Relaxed structures from a DFT study of the aqueous cleavage of the Ge-O bond of GeCl3-OGeH3 (a cluster model of GeO2) by HF2⁻; 3 further explicit waters

They can include metastable forms and fragments. Learned potentials proposed many of the starting structures.

The reactants' complex (3 Cl, 2 F, 2 Ge, 10 H and 4 O atoms, charge -1, singlet), relaxed in B3LYP-D4 in a continuum of water:
21
pbc="F F F"
Cl 0.863 2.167 -1.501
Ge 1.175 1.915 0.606
Cl 1.092 3.845 1.562
Cl 3.141 1.096 0.921
O -0.054 0.845 1.236
Ge -0.69 0.662 2.982
F -1.52 -1.688 -1.904
F -0.097 -1.223 -3.657
O -2.386 0.459 -0.502
O 0.318 -1.789 0.077
O 2.182 -1.42 -2.006
H 0.543 0.772 3.885
H -1.69 1.807 3.164
H -1.321 -0.729 2.933
H -0.77 -1.435 -2.861
H -2.104 -0.314 -1.041
H -1.622 0.63 0.079
H 0.195 -0.928 0.52
H -0.399 -1.815 -0.597
H 1.504 -1.315 -2.702
H 1.639 -1.541 -1.195

The products' complex (3 Cl, 2 F, 2 Ge, 10 H and 4 O atoms, charge -1, singlet), relaxed in B3LYP-D4 in a continuum of water:
21
pbc="F F F"
Cl 1.506 -3.219 -0.947
Ge 0.827 -1.669 0.606
Cl 1.749 -2.803 2.371
Cl -1.252 -2.68 0.85
O -0.256 1.895 -0.378
Ge -1.543 2.217 0.887
F 0.274 -0.317 1.703
F 2.396 -0.714 0.356
O -1.948 -1.585 -2.208
O 2.305 2.004 0.542
O 0.137 -0.589 -0.908
H -2.3 3.466 0.405
H -0.839 2.455 2.229
H -2.44 0.974 0.88
H 0.656 2.084 -0.039
H -1.698 -2.026 -3.036
H -2.22 -2.306 -1.614
H 2.946 2.358 -0.094
H 2.411 1.028 0.493
H -0.644 -0.965 -1.412
H -0.066 0.39 -0.685

An intermediate (3 Cl, 2 F, 2 Ge, 10 H and 4 O atoms, charge -1, singlet), relaxed in B3LYP-D4 in a continuum of water:
21
pbc="F F F"
Cl 3.079 0.196 0.184
Ge 1.052 1.161 0.703
Cl 1.297 0.746 2.975
Cl 1.988 3.261 0.842
O 0.237 -0.641 0.516
Ge 0.461 -2.218 1.477
F -2.57 1.619 -0.429
F 0.704 1.401 -1.092
O 0.08 -0.225 -3.168
O -1.719 -0.87 -1.175
O -0.682 1.854 1.016
H -0.462 -2.119 2.695
H 0.006 -3.275 0.464
H 1.945 -2.287 1.819
H -2.183 -0.018 -1.035
H -0.951 1.706 1.937
H 0.745 -0.915 -3.314
H -1.201 -0.741 -2.004
H 0.459 0.349 -2.468
H -0.544 -0.702 -0.139
H -1.74 1.718 0.195

An intermediate (3 Cl, 2 F, 2 Ge, 10 H and 4 O atoms, charge -1, singlet), relaxed in B3LYP-D4 in a continuum of water:
21
pbc="F F F"
Cl 1.845 -2.191 1.554
Ge -0.039 -2.251 0.225
Cl 0.509 -4.251 -0.755
Cl -1.303 -3.241 1.879
O -0.536 -0.482 0.927
Ge -2.166 0.391 0.695
F 0.908 -1.351 -1.094
F -1.538 -2.085 -0.818
O 0.279 0.932 -2.367
O 1.355 1.171 1.525
O 1.358 2.757 -0.655
H -2.306 0.733 -0.789
H -1.984 1.628 1.583
H -3.214 -0.592 1.211
H 0.234 0.147 1.162
H 0.981 2.132 -1.327
H 0.448 0.081 -1.903
H 2.232 3 -0.996
H 2.182 0.664 1.554
H 1.439 1.777 0.739
H -0.685 1.033 -2.351

An intermediate (3 Cl, 2 F, 2 Ge, 10 H and 4 O atoms, charge -1, singlet), relaxed in B3LYP-D4 in a continuum of water:
21
pbc="F F F"
Cl 3.437 -0.639 -0.717
Ge 1.58 0.71 -0.576
Cl 1.945 1.16 1.661
Cl 2.709 2.58 -1.278
O 0.511 -0.868 -0.038
Ge 0.59 -2 1.437
F -1.813 1.377 -2.049
F 1.12 0.296 -2.291
O -1.503 1.404 1.78
O -1.716 -1.098 -1.333
O -0.068 1.732 -0.468
H -0.189 -1.317 2.564
H -0.104 -3.261 0.91
H 2.076 -2.181 1.726
H -1.832 -0.171 -1.694
H -0.546 1.611 0.399
H -1.059 0.76 2.356
H -1.615 -1.67 -2.109
H -2.337 0.974 1.534
H -0.355 -0.971 -0.572
H -0.832 1.572 -1.241

An intermediate (3 Cl, 2 F, 2 Ge, 10 H and 4 O atoms, charge -1, singlet), relaxed in B3LYP-D4 in a continuum of water:
21
pbc="F F F"
Cl -2.129 1.788 1.326
Ge -1.473 -0.279 0.592
Cl -2.213 -1.394 2.465
Cl -3.458 -0.629 -0.54
O 0.243 -0.036 1.311
Ge 1.553 -1.323 1.27
F 1.228 2.063 1.834
F -0.854 -1.872 -0.152
O 1.029 2.478 -0.833
O 0.045 -1.374 -2.666
O -0.826 0.623 -1.11
H 1.996 -1.528 -0.184
H 1.005 -2.596 1.922
H 2.663 -0.677 2.115
H -0.231 -1.926 -1.907
H -0.11 1.322 -0.984
H 0.667 3.349 -1.06
H -0.564 -1.609 -3.384
H 1.176 2.504 0.139
H 0.738 1.149 1.627
H -0.484 -0.034 -1.78

An intermediate (3 Cl, 2 F, 2 Ge, 10 H and 4 O atoms, charge -1, singlet), relaxed in B3LYP-D4 in a continuum of water:
21
pbc="F F F"
Cl -3.235 2.453 -1.321
Ge -1.829 1.206 -0.165
Cl -2.524 -0.784 0.497
Cl -2.447 2.174 1.84
O -0.141 1.729 0.082
Ge 1.121 1.986 -1.232
F -1.323 0.394 -1.792
F -0.176 -3.77 2.087
O 1.128 -2.127 0.881
O 0.181 -1.873 -1.662
O 1.067 0.306 2.102
H 2.165 2.843 -0.502
H 0.446 2.737 -2.387
H 1.677 0.619 -1.644
H 0.941 -1.706 -2.24
H 0.774 -1.995 -0.037
H -0.367 -1.06 -1.733
H 0.488 0.302 2.879
H 0.358 -3.069 1.577
H 1.09 -1.241 1.328
H 0.606 0.878 1.443
